Relaxed structures from a DFT study of the 180° domain wall on (10-10) in wurtzite Al0.500Mg0.250Hf0.250N

They can include metastable forms and reference structures, such as a clean host or a free molecule. Learned potentials proposed many of the starting structures, and made any amorphous part.

The alloy with the wall at one place (54 Al, 27 Hf, 27 Mg and 108 N atoms), relaxed in r2SCAN+rVV10:
216
Lattice="10.0016 0 -0.0001 0 9.9484 -0.0001 0.032 1.5878 25.9036" pbc="T T T"
N 2.792 2.324 0.906
N 7.645 5.711 0.906
Mg 4.879 5.834 0.914
N 7.768 8.879 0.912
Hf 4.862 2.312 1.001
Al 9.704 2.392 0.991
N 2.598 5.651 0.953
Mg 9.814 5.737 1.007
Al 4.703 8.934 1.008
Al 9.739 8.964 0.961
N 7.623 2.467 1.122
N 2.85 9.117 1.075
N 0.179 0.736 1.721
Al 2.148 0.666 1.815
N 5.297 4.085 1.919
Al 7.228 4.209 1.897
Al 7.203 7.316 1.889
N 5.367 7.473 1.878
N 5.337 0.598 2.008
Hf 7.386 0.57 1.977
N 0.179 3.882 2.019
Hf 2.212 4.012 1.984
Mg 2.211 7.421 1.986
N 0.155 7.492 1.96
N 2.725 0.816 3.671
Al 9.683 7.339 3.735
Al 4.66 0.686 3.804
Mg 9.906 0.662 3.774
N 7.668 4.241 3.767
Al 9.643 4.152 3.83
Mg 4.797 7.373 3.8
N 7.71 7.378 3.817
N 7.784 0.492 3.945
Hf 4.852 4.141 3.912
N 2.813 4.154 3.97
N 2.774 7.22 3.984
N 0.257 5.718 4.595
N 5.354 2.283 4.7
Hf 7.553 2.348 4.749
N 0.356 8.855 4.715
Mg 2.048 2.435 4.84
N 9.883 2.515 4.809
Al 7.239 5.852 4.838
Al 7.042 8.915 4.809
Hf 2.424 8.978 4.801
N 5.139 9.151 4.783
Al 2.141 5.737 4.859
N 5.358 5.746 5
Mg 9.807 5.717 6.64
N 7.64 8.847 6.626
Hf 9.727 8.953 6.64
N 7.753 2.346 6.744
Hf 4.704 2.38 6.707
Al 9.72 2.437 6.708
N 7.728 5.825 6.665
N 2.689 5.67 6.764
Al 4.636 5.736 6.766
Mg 4.742 8.927 6.781
N 2.667 2.385 6.869
N 2.609 9.032 6.884
N 0.237 0.824 7.588
N 0.159 3.949 7.612
N 5.276 4.119 7.598
Al 7.104 7.335 7.649
Mg 7.221 0.62 7.714
Al 2.163 0.735 7.699
N 5.19 0.744 7.725
Al 2.049 4.06 7.731
Hf 7.355 4.109 7.685
Al 2.202 7.324 7.732
N 0.354 7.393 7.658
N 5.21 7.189 7.794
N 7.657 7.463 9.473
N 2.54 0.714 9.635
Hf 4.655 0.733 9.642
Hf 9.759 0.74 9.649
N 2.534 4.068 9.589
Mg 4.64 4.118 9.643
Mg 9.833 4.056 9.639
Al 4.657 7.249 9.585
N 2.731 7.318 9.605
Mg 9.734 7.354 9.57
N 7.671 3.963 9.689
N 7.703 0.719 9.752
N 5.308 2.379 10.514
Al 2.126 8.881 10.511
N 5.277 8.882 10.459
Al 7.208 8.988 10.465
Al 7.172 2.377 10.635
Al 2.11 2.499 10.562
Al 2.042 5.691 10.551
Hf 7.32 5.747 10.603
N 0.196 5.753 10.593
N 0.246 2.338 10.71
N 5.236 5.839 10.725
N 0.283 9.029 10.697
N 2.663 2.489 12.348
N 7.702 8.953 12.293
Mg 4.725 2.491 12.429
N 7.742 2.488 12.427
N 2.669 8.787 12.358
Hf 4.753 8.801 12.447
Al 9.658 2.447 12.501
Al 4.637 5.639 12.545
Mg 9.791 5.556 12.508
N 2.675 5.689 12.463
Al 9.679 9.031 12.454
N 7.721 5.576 12.596
Al 2.129 4.017 13.348
Al 1.982 7.256 13.305
Hf 2.337 10.708 13.333
N 0.297 3.873 13.387
Al 7.145 3.973 13.407
N 0.098 10.637 13.446
N 4.711 10.582 13.352
Mg 7.662 10.698 13.426
N 5.24 4.128 13.452
N 5.372 7.189 13.522
Hf 7.593 7.33 13.526
N 9.958 7.472 13.494
N 2.169 7.332 15.146
N 2.451 3.951 15.238
N 7.253 3.987 15.302
Al 5.303 4.052 15.326
Hf 5.181 10.66 15.316
Mg 0.244 3.912 15.367
Al 5.376 7.277 15.395
Al 0.293 7.395 15.395
N 7.184 10.497 15.383
Al 0.347 10.711 15.446
N 2.333 10.829 15.367
N 7.302 7.446 15.619
Hf 2.785 5.675 16.218
N 4.885 5.686 16.194
N 9.824 5.784 16.242
N 4.729 8.846 16.173
Mg 2.657 8.971 16.203
Al 2.809 2.473 16.308
N 9.837 9.036 16.32
Al 7.929 9.099 16.339
N 9.812 2.215 16.408
Mg 7.794 2.288 16.366
N 4.772 2.479 16.361
Hf 7.827 5.591 16.398
N 2.204 2.511 18.118
Hf 5.247 9.026 18.127
Al 0.294 2.405 18.18
Al 5.369 2.453 18.222
N 2.421 5.559 18.198
Al 0.367 8.988 18.205
N 2.269 8.986 18.184
N 7.344 9.172 18.186
Mg 5.208 5.531 18.264
Mg 0.346 5.6 18.284
N 7.243 2.311 18.404
N 7.385 5.515 18.421
Hf 2.592 10.709 19.135
N 4.679 10.755 19.062
N 4.7 3.83 19.164
N 9.751 3.851 19.245
Al 2.859 4.017 19.176
Mg 2.743 7.276 19.192
N 4.964 7.376 19.173
Hf 7.81 7.372 19.202
N 9.812 7.456 19.152
N 9.932 10.65 19.167
Al 7.976 10.734 19.194
Al 7.888 3.852 19.286
Al 0.379 3.902 21.043
N 2.257 4.087 20.98
N 7.397 3.848 21.14
Mg 5.301 3.885 21.076
Mg 0.493 7.31 21.125
N 2.29 10.51 21.142
N 7.375 10.607 21.067
Al 0.351 10.651 21.095
Hf 5.289 10.699 21.105
Hf 5.019 7.315 21.212
N 7.24 7.444 21.194
N 2.651 7.318 21.302
N 9.844 2.291 21.935
N 9.734 9.087 21.941
Al 7.972 2.272 22.025
Al 2.867 5.519 22.023
N 4.783 5.552 22.049
Hf 7.827 5.611 22.043
Mg 2.754 2.395 22.124
N 9.851 5.495 22.108
Al 2.836 9.02 22.131
Al 7.876 9.031 22.054
N 4.86 2.264 22.216
N 4.779 9.107 22.276
N 7.357 2.19 23.882
N 2.332 5.461 23.916
N 7.424 8.922 23.949
Hf 0.21 9.002 23.924
N 2.229 9.02 23.882
Al 5.381 2.186 23.985
Mg 0.374 2.358 24.006
Al 0.378 5.528 23.959
Mg 5.274 5.67 23.978
N 7.341 5.751 24.015
N 2.366 2.419 24.058
Al 5.453 9.023 24.091
Al 2.922 3.889 24.831
N 9.876 7.167 24.79
Hf 2.763 7.292 24.845
N 4.761 7.449 24.78
N 5.053 3.839 24.906
Hf 7.675 3.969 24.921
Al 7.92 7.302 24.939
Al 7.806 10.561 24.907
N 9.709 4.112 25.017
N 5.091 10.601 25.014
N 9.723 10.615 24.996
Mg 2.872 10.697 24.95

The alloy with the wall at one place (54 Al, 27 Hf, 27 Mg and 108 N atoms), relaxed in r2SCAN+rVV10:
216
Lattice="10.0016 0 -0.0061 0 9.9484 -0.006 -0.0164 1.6441 25.9037" pbc="T T T"
N 2.758 2.458 0.818
Al 4.639 2.358 0.946
N 7.657 5.638 0.935
N 2.626 8.923 0.908
Al 4.631 9.059 0.935
N 7.658 9.061 0.856
Al 9.617 5.721 1.037
Hf 4.897 5.817 0.971
Mg 9.792 8.977 0.964
N 7.737 2.477 1.128
Al 9.713 2.498 1.063
N 2.817 5.872 1.069
N 5.079 0.755 1.811
N 0.183 0.884 1.83
N 5.319 3.926 1.791
Hf 7.17 0.656 1.947
Hf 2.194 0.761 1.876
N 0.075 4.116 1.942
Mg 2.13 4.101 1.881
Al 7.269 4.121 1.885
N 5.182 7.562 1.945
N 0.232 7.215 2.047
Al 2.118 7.399 1.96
Mg 7.306 7.405 1.957
Mg 9.808 0.618 3.844
Hf 4.815 4.009 3.793
N 2.793 4.062 3.841
Al 9.607 4.14 3.757
N 7.605 4.225 3.753
N 2.77 7.476 3.784
Al 4.686 7.517 3.775
Mg 4.655 0.619 3.913
N 2.551 0.651 3.864
Al 9.646 7.36 3.859
N 7.655 0.534 3.958
N 7.792 7.346 3.964
N 9.814 2.542 4.699
N 5.258 5.834 4.65
Al 7.22 5.805 4.75
Mg 1.988 2.375 4.801
Hf 7.603 2.398 4.812
N 0.125 5.668 4.784
Hf 2.189 5.752 4.779
N 0.261 8.83 4.839
N 5.306 8.871 4.788
Al 7.143 8.863 4.845
Al 2.127 9.039 4.841
N 5.347 2.398 4.877
Al 9.727 8.829 6.645
N 2.626 9.105 6.625
N 2.849 5.576 6.709
N 7.582 5.626 6.679
Hf 4.885 5.734 6.73
Al 9.598 5.717 6.661
N 7.767 8.825 6.682
Mg 4.662 8.956 6.702
Hf 4.643 2.313 6.797
Mg 9.888 2.406 6.763
N 7.713 2.499 6.846
N 2.54 2.336 6.881
N 0.092 7.248 7.523
Al 2.031 0.569 7.64
N 0.274 4.238 7.609
N 0.068 0.508 7.708
N 5.395 0.684 7.651
Hf 7.416 0.66 7.665
Al 7.191 4.048 7.732
Al 2.152 4.073 7.666
Al 7.273 7.286 7.699
Mg 2.151 7.393 7.68
N 5.296 4.021 7.799
N 5.342 7.314 7.839
N 2.775 4.053 9.431
Mg 9.812 7.236 9.539
N 2.597 10.463 9.487
Mg 4.712 10.548 9.541
Al 9.786 0.672 9.574
N 7.629 4.015 9.592
Al 4.67 4.058 9.632
Hf 9.72 4.068 9.574
N 7.7 7.185 9.56
Al 4.635 7.305 9.602
N 2.782 7.449 9.623
N 7.806 0.815 9.692
N 0.303 2.278 10.345
Hf 2.373 2.32 10.448
N 5.16 2.431 10.434
Al 2.103 8.915 10.443
Al 7.094 5.631 10.477
N 5.158 5.676 10.509
N 5.39 8.84 10.493
Al 7.079 2.403 10.558
Mg 2.316 5.737 10.593
Hf 7.488 8.934 10.573
N 0.075 9.065 10.627
N 0.172 5.607 10.694
N 7.527 2.338 12.439
Mg 0.065 2.445 12.449
N 7.191 5.541 12.38
N 2.377 8.878 12.399
N 2.227 2.392 12.455
Mg 5.208 2.465 12.475
Al 5.218 5.54 12.462
Al 0.395 5.655 12.545
Al 0.329 8.919 12.492
Hf 5.022 8.973 12.466
N 2.239 5.766 12.616
N 7.186 9.11 12.666
N 9.7 7.348 13.259
Al 7.821 3.996 13.429
N 4.798 4.101 13.418
Al 2.795 7.239 13.439
Hf 7.71 7.213 13.403
N 4.553 10.706 13.425
Al 7.967 10.745 13.43
Mg 2.794 4.065 13.509
N 9.707 4.184 13.488
N 4.83 7.203 13.454
N 9.912 10.473 13.546
Hf 2.456 10.699 13.49
N 2.313 7.386 15.222
Al 0.256 3.988 15.29
N 7.352 4.045 15.299
Mg 5.288 4.107 15.33
Al 5.234 7.241 15.342
Mg 0.287 7.365 15.27
Hf 5.185 10.816 15.343
N 7.276 10.818 15.266
N 7.227 7.197 15.411
N 2.154 3.948 15.518
Al 0.296 10.748 15.466
N 2.219 10.851 15.524
N 4.889 8.954 16.131
N 9.687 2.393 16.171
N 9.783 5.599 16.221
Al 7.843 2.531 16.265
Al 7.851 5.553 16.285
Hf 2.699 5.719 16.343
N 4.699 5.807 16.32
Mg 2.634 9.03 16.315
Hf 7.76 9.022 16.273
N 9.8 9.134 16.42
N 4.652 2.439 16.47
Al 2.743 2.458 16.49
N 7.191 2.505 18.141
N 7.481 5.621 18.124
Mg 0.276 2.391 18.206
Mg 5.364 5.611 18.224
Hf 0.084 5.671 18.246
Hf 4.987 9.026 18.196
N 7.084 9.025 18.176
N 2.327 2.418 18.335
Al 5.235 2.486 18.255
Al 0.425 9.094 18.277
N 2.219 5.697 18.434
N 2.398 9.032 18.415
N 9.825 7.527 19.145
N 9.729 10.569 19.135
N 4.76 10.804 19.103
N 9.622 4.023 19.24
Al 7.771 4.078 19.151
N 4.654 7.315 19.239
Mg 7.752 7.347 19.168
Hf 7.741 10.705 19.175
Al 2.828 3.983 19.294
N 4.722 3.955 19.276
Al 2.732 7.334 19.299
Al 2.811 10.798 19.267
N 7.162 4.191 21.011
N 2.349 4 21.134
Al 5.236 4.013 21.061
Hf 5.312 7.367 21.148
N 7.231 10.551 21.136
N 2.466 10.756 21.14
Mg 0.28 3.978 21.163
N 2.273 7.343 21.19
Hf 0.177 7.385 21.181
N 7.402 7.377 21.237
Mg 5.09 10.718 21.152
Mg 0.332 10.756 21.153
Al 2.722 5.6 21.993
N 4.628 5.601 21.96
Al 7.829 5.682 22.034
Al 2.893 2.437 22.105
Hf 7.624 2.389 22.09
N 9.557 2.402 22.122
N 4.638 8.963 22.064
Al 2.799 9.115 22.054
N 4.854 2.544 22.203
N 9.74 9.033 22.191
Al 7.837 9.061 22.168
N 9.702 5.705 22.262
N 7.15 5.673 23.815
N 2.365 2.408 23.949
N 2.321 5.563 23.897
Hf 5.113 5.672 23.933
N 7.321 9.13 23.919
N 2.209 9.173 23.88
Mg 0.293 2.369 24.015
Al 0.327 5.654 24.04
Al 0.267 9.121 23.996
Mg 5.302 9.154 23.979
Al 5.227 2.314 24.056
N 7.162 2.284 24.133
Mg 7.83 7.423 24.815
Al 2.786 3.953 24.857
Hf 2.429 7.429 24.948
N 4.606 7.387 24.872
Al 7.893 10.588 24.908
N 9.754 10.591 24.874
Al 2.756 10.737 24.854
N 4.841 3.952 24.978
Hf 7.702 4.062 24.977
N 9.732 4.204 25.04
N 0.146 7.35 25.001
N 4.637 10.781 24.981

The alloy with the wall at one place (54 Al, 27 Hf, 27 Mg and 108 N atoms), relaxed in r2SCAN+rVV10:
216
Lattice="10.0016 0 0 0 9.9484 0 -0.0322 1.6285 25.9047" pbc="T T T"
N 2.754 2.458 0.815
Al 4.635 2.359 0.946
N 7.653 5.637 0.936
N 2.623 8.922 0.906
Al 4.626 9.057 0.937
N 7.654 9.058 0.854
Al 9.613 5.721 1.044
Hf 4.894 5.816 0.973
Mg 9.788 8.978 0.969
N 7.734 2.477 1.126
Al 9.71 2.497 1.071
N 2.813 5.87 1.069
N 5.069 0.756 1.812
N 0.184 0.882 1.827
N 5.315 3.925 1.793
Hf 7.158 0.656 1.939
Hf 2.193 0.76 1.876
N 0.068 4.116 1.943
Mg 2.124 4.099 1.877
Al 7.264 4.12 1.885
N 5.177 7.559 1.949
N 0.225 7.218 2.046
Al 2.111 7.399 1.958
Mg 7.3 7.406 1.957
Mg 9.797 0.612 3.844
Hf 4.808 4.008 3.796
N 2.785 4.053 3.838
Al 9.597 4.135 3.764
N 7.593 4.223 3.754
N 2.76 7.474 3.781
Al 4.676 7.517 3.78
N 7.644 0.531 3.944
N 2.542 0.649 3.867
Mg 4.647 0.624 3.922
Al 9.636 7.36 3.863
N 7.779 7.346 3.967
N 9.803 2.531 4.696
N 5.234 5.831 4.667
Al 7.192 5.806 4.743
Mg 1.98 2.372 4.799
Hf 7.583 2.388 4.809
N 0.125 5.674 4.771
Hf 2.188 5.745 4.769
N 0.254 8.824 4.849
N 5.287 8.874 4.787
Al 7.122 8.869 4.84
Al 2.121 9.035 4.836
N 5.337 2.404 4.887
Al 9.547 5.715 6.633
N 2.614 9.093 6.625
N 2.824 5.557 6.712
N 7.571 5.619 6.658
Al 9.694 8.834 6.654
N 7.749 8.854 6.664
Mg 4.66 8.956 6.717
Hf 4.661 2.332 6.826
Mg 9.839 2.37 6.754
N 7.705 2.479 6.844
Hf 4.887 5.72 6.763
N 2.544 2.337 6.895
N 0.16 4.21 7.522
Al 2.024 0.571 7.606
N 5.39 0.69 7.625
Al 2.068 4.065 7.601
N 9.923 7.241 7.568
Mg 2.107 7.375 7.64
N 0.037 0.499 7.728
Hf 7.448 0.658 7.7
Al 7.283 4.051 7.726
Al 7.383 7.289 7.677
N 5.352 4.024 7.83
N 5.388 7.32 7.788
N 2.16 4.078 9.473
N 2.266 10.507 9.545
Al 0.313 0.609 9.631
Mg 5.213 0.704 9.627
Hf 0.098 4.099 9.575
Al 5.328 7.233 9.644
N 7.339 7.246 9.649
Mg 0.282 7.324 9.642
N 2.319 7.398 9.596
N 7.469 4.005 9.654
Al 5.447 4.054 9.736
N 7.35 0.776 9.752
N 9.81 2.246 10.398
Hf 2.743 2.395 10.448
N 4.767 2.496 10.448
Al 2.822 8.875 10.417
N 4.814 8.845 10.52
Al 7.925 2.351 10.613
N 4.966 5.649 10.57
Al 7.802 5.646 10.628
Mg 2.829 5.751 10.569
Hf 7.777 8.994 10.657
N 9.779 9.115 10.721
N 9.663 5.679 10.758
N 2.178 2.406 12.38
Mg 5.392 2.475 12.418
Al 5.287 5.532 12.45
N 7.225 5.552 12.438
N 2.413 8.895 12.399
N 7.594 2.342 12.491
Mg 0.113 2.453 12.484
Al 0.368 5.684 12.521
N 2.203 5.775 12.52
Al 0.406 8.923 12.479
Hf 5.046 8.985 12.507
N 7.176 9.132 12.667
N 9.715 7.379 13.284
N 4.83 4.081 13.388
Al 2.801 7.219 13.405
Hf 7.726 7.243 13.438
N 4.573 10.754 13.403
Al 7.868 4.01 13.48
Mg 2.811 4.075 13.451
N 9.742 4.205 13.509
N 4.844 7.192 13.462
Hf 2.482 10.734 13.457
Al 8.02 10.74 13.472
N 9.955 10.47 13.572
N 2.336 7.36 15.201
Al 0.29 3.994 15.296
N 7.37 4.045 15.324
Mg 5.3 4.106 15.313
Al 5.24 7.24 15.345
Mg 0.311 7.364 15.276
Hf 5.195 10.826 15.333
N 7.295 10.817 15.281
N 7.243 7.204 15.435
N 2.19 3.946 15.491
Al 0.338 10.746 15.468
N 2.26 10.852 15.505
N 4.897 8.959 16.122
N 9.716 2.393 16.177
N 9.805 5.599 16.238
Al 7.869 2.529 16.279
Al 7.87 5.554 16.302
Hf 2.719 5.711 16.341
N 4.718 5.801 16.321
Mg 2.653 9.02 16.292
Hf 7.787 9.027 16.291
N 9.831 9.135 16.433
N 4.676 2.442 16.47
Al 2.768 2.459 16.481
N 7.21 2.505 18.149
N 7.496 5.623 18.136
Mg 0.294 2.391 18.209
Mg 5.379 5.609 18.226
Hf 4.995 9.03 18.19
N 7.096 9.028 18.184
N 2.344 2.42 18.326
Al 5.253 2.487 18.256
Hf 0.103 5.672 18.256
Al 0.447 9.095 18.28
N 2.235 5.695 18.435
N 2.418 9.031 18.406
N 9.745 10.569 19.143
N 4.773 10.806 19.102
Al 7.787 4.079 19.159
N 4.668 7.318 19.237
Mg 7.765 7.35 19.173
N 9.84 7.531 19.155
Hf 7.756 10.705 19.183
Al 2.843 3.983 19.293
N 4.736 3.954 19.278
N 9.638 4.022 19.25
Al 2.747 7.335 19.297
Al 2.825 10.8 19.262
N 7.171 4.191 21.016
N 2.359 3.999 21.132
Al 5.245 4.013 21.063
Hf 5.32 7.368 21.148
N 7.239 10.552 21.14
N 2.476 10.756 21.136
Mg 0.29 3.978 21.168
N 2.284 7.344 21.189
Hf 0.188 7.387 21.184
N 7.41 7.378 21.239
Mg 5.098 10.718 21.152
Mg 0.343 10.757 21.156
Al 2.73 5.6 21.992
N 4.635 5.602 21.96
Al 7.836 5.684 22.036
Al 2.902 2.437 22.103
Hf 7.632 2.389 22.094
N 9.564 2.402 22.13
N 4.646 8.964 22.065
Al 2.807 9.116 22.054
N 4.861 2.544 22.205
N 9.747 9.034 22.198
Al 7.844 9.06 22.17
N 9.709 5.706 22.268
N 7.153 5.675 23.816
N 2.369 2.408 23.947
N 2.325 5.564 23.895
Hf 5.116 5.673 23.934
N 7.324 9.13 23.919
N 2.213 9.174 23.878
Mg 0.297 2.369 24.017
Al 0.33 5.655 24.041
Al 0.269 9.122 23.997
Mg 5.306 9.155 23.981
Al 5.229 2.314 24.058
N 7.164 2.285 24.135
Mg 7.83 7.423 24.816
Al 2.788 3.953 24.855
Hf 2.43 7.429 24.947
N 4.606 7.388 24.873
Al 7.894 10.588 24.907
N 9.755 10.591 24.88
Al 2.758 10.737 24.853
N 4.841 3.953 24.978
Hf 7.704 4.064 24.977
N 9.734 4.204 25.047
N 0.147 7.35 25.002
N 4.638 10.781 24.983

The alloy with the wall at one place (54 Al, 27 Hf, 27 Mg and 108 N atoms), relaxed in r2SCAN+rVV10:
216
Lattice="10.0016 0 0 0 9.9484 0 -0.0322 1.6285 25.9047" pbc="T T T"
N 2.767 2.465 0.821
N 7.667 5.644 0.94
N 2.635 8.93 0.911
Al 4.64 9.066 0.94
N 7.669 9.067 0.862
Al 4.649 2.365 0.951
Al 9.626 5.728 1.05
Hf 4.907 5.824 0.977
Mg 9.801 8.983 0.976
N 7.745 2.484 1.133
Al 9.722 2.505 1.076
N 2.827 5.879 1.073
N 5.088 0.762 1.817
N 0.191 0.891 1.836
N 5.327 3.932 1.798
Hf 2.202 0.768 1.881
N 0.083 4.123 1.949
Mg 2.139 4.108 1.885
Al 7.276 4.128 1.891
Hf 7.178 0.662 1.953
Al 2.126 7.407 1.964
Mg 7.314 7.413 1.963
N 5.191 7.57 1.95
N 0.241 7.221 2.055
Hf 4.82 4.017 3.8
N 2.798 4.071 3.847
Al 9.613 4.148 3.77
N 7.611 4.234 3.758
N 2.776 7.486 3.788
Al 4.692 7.526 3.779
Mg 4.663 0.628 3.923
Mg 9.812 0.629 3.856
N 2.559 0.66 3.869
Al 9.652 7.371 3.873
N 7.658 0.543 3.964
N 7.798 7.356 3.97
N 9.819 2.55 4.711
N 5.266 5.843 4.651
Mg 1.997 2.384 4.808
Hf 7.604 2.409 4.817
N 0.129 5.677 4.794
Hf 2.192 5.763 4.781
Al 7.228 5.815 4.755
N 0.265 8.841 4.848
N 5.31 8.877 4.797
Al 2.131 9.05 4.846
N 5.349 2.408 4.889
Al 7.149 8.871 4.854
N 2.625 9.12 6.631
N 2.851 5.593 6.711
N 7.59 5.642 6.684
Al 9.602 5.728 6.678
Hf 4.888 5.759 6.729
N 7.772 8.836 6.692
Al 9.73 8.843 6.661
Mg 4.662 8.971 6.71
Hf 4.653 2.329 6.815
Mg 9.886 2.418 6.769
N 7.709 2.519 6.85
N 2.549 2.35 6.888
N 0.094 7.261 7.533
Al 2.028 0.583 7.647
N 0.276 4.241 7.623
N 0.064 0.533 7.724
N 5.397 0.69 7.66
Hf 7.419 0.678 7.668
Al 2.158 4.089 7.668
Al 7.196 4.071 7.742
Al 7.284 7.294 7.712
Mg 2.152 7.409 7.687
N 5.301 4.056 7.798
N 5.347 7.331 7.854
N 2.775 4.075 9.432
N 2.587 10.475 9.495
Mg 4.694 0.602 9.556
Al 9.776 0.69 9.605
N 7.64 4.028 9.599
Al 4.674 4.093 9.628
Hf 9.731 4.054 9.591
N 7.712 7.187 9.572
Al 4.633 7.3 9.609
Mg 9.816 7.26 9.557
N 2.778 7.469 9.63
N 7.791 0.834 9.694
N 0.294 2.279 10.446
Hf 2.36 2.331 10.436
N 5.139 2.452 10.374
Al 7.111 5.636 10.525
N 5.37 8.84 10.541
Al 2.065 8.931 10.463
Hf 7.417 8.946 10.549
Al 7.02 2.425 10.557
N 5.199 5.693 10.566
Mg 2.296 5.758 10.602
N 0.103 9.091 10.641
N 0.244 5.607 10.675
N 7.761 5.507 12.33
N 2.702 2.352 12.419
N 7.523 2.358 12.408
Mg 4.78 2.479 12.378
Al 9.716 5.537 12.435
Hf 4.682 8.79 12.436
N 2.608 8.872 12.373
Mg 9.662 2.386 12.522
Al 4.668 5.629 12.492
Al 9.737 9.056 12.5
N 2.843 5.853 12.559
N 7.747 9.133 12.603
N 9.95 7.32 13.248
N 5.26 4.135 13.34
Al 2.001 7.257 13.33
N 5.106 10.573 13.318
Al 7.121 3.987 13.372
Mg 2.278 4.101 13.428
Hf 7.587 7.211 13.427
Hf 2.269 10.658 13.427
Al 7.105 10.777 13.353
N 0.177 4.108 13.461
N 5.449 7.195 13.453
N 0.235 10.528 13.557
N 2.203 7.371 15.175
Al 0.285 3.969 15.296
N 7.369 4.058 15.29
N 7.163 10.848 15.289
Mg 5.252 4.117 15.356
Al 5.37 7.245 15.352
Mg 0.17 7.354 15.353
Hf 5.026 10.776 15.367
N 2.221 3.954 15.535
N 7.397 7.236 15.489
Al 0.365 10.763 15.463
N 2.427 10.843 15.482
N 4.883 8.902 16.147
N 9.713 2.376 16.173
Al 7.844 2.519 16.225
Al 7.888 5.528 16.309
N 9.806 5.548 16.256
Hf 2.715 5.751 16.302
N 4.724 5.844 16.29
Mg 2.631 8.97 16.295
Hf 7.784 9.106 16.282
N 9.836 9.192 16.429
Al 2.802 2.484 16.508
N 4.694 2.474 16.484
N 7.227 2.501 18.142
N 7.485 5.609 18.136
Mg 0.285 2.389 18.21
Mg 5.371 5.608 18.214
Hf 5.008 9.016 18.206
N 7.105 9.036 18.184
N 2.338 2.413 18.332
Al 5.277 2.489 18.259
Hf 0.127 5.658 18.26
Al 0.449 9.104 18.287
N 2.256 5.696 18.416
N 2.416 9.028 18.408
N 9.847 7.527 19.14
N 4.776 10.804 19.096
Al 7.791 4.076 19.157
N 4.671 7.309 19.246
Mg 7.773 7.343 19.152
N 9.751 10.571 19.158
Hf 7.762 10.71 19.19
Al 2.851 3.981 19.29
N 4.743 3.951 19.279
N 9.644 4.021 19.26
Al 2.749 7.331 19.298
Al 2.83 10.797 19.264
N 7.179 4.191 21.02
N 2.368 4.002 21.132
Al 5.253 4.015 21.065
N 7.241 10.554 21.147
N 2.488 10.756 21.139
Mg 0.298 3.978 21.175
N 2.282 7.343 21.188
Hf 0.184 7.389 21.178
Hf 5.337 7.365 21.151
N 7.429 7.379 21.234
Mg 5.1 10.719 21.153
Mg 0.354 10.76 21.163
Al 2.736 5.603 21.993
N 4.643 5.604 21.963
Al 7.847 5.683 22.038
Al 2.91 2.44 22.106
Hf 7.639 2.391 22.1
N 9.572 2.403 22.137
N 4.655 8.959 22.064
Al 2.814 9.112 22.055
N 4.869 2.546 22.208
N 9.757 9.035 22.201
Al 7.853 9.064 22.173
N 9.72 5.709 22.271
N 7.162 5.678 23.818
N 2.335 5.567 23.899
Hf 5.125 5.677 23.938
N 7.334 9.133 23.923
N 2.224 9.176 23.881
Mg 0.306 2.373 24.024
N 2.378 2.412 23.951
Al 0.34 5.659 24.044
Al 0.28 9.123 24
Mg 5.315 9.158 23.982
Al 5.239 2.318 24.061
N 7.174 2.289 24.141
Mg 7.841 7.427 24.82
Al 2.799 3.958 24.86
N 4.618 7.392 24.878
Al 7.905 10.591 24.914
N 9.767 10.593 24.887
Al 2.768 10.74 24.857
N 4.853 3.957 24.983
Hf 7.713 4.068 24.983
N 0.158 7.354 25.007
Hf 2.442 7.433 24.952
N 4.649 10.784 24.986
N 9.743 4.21 25.052
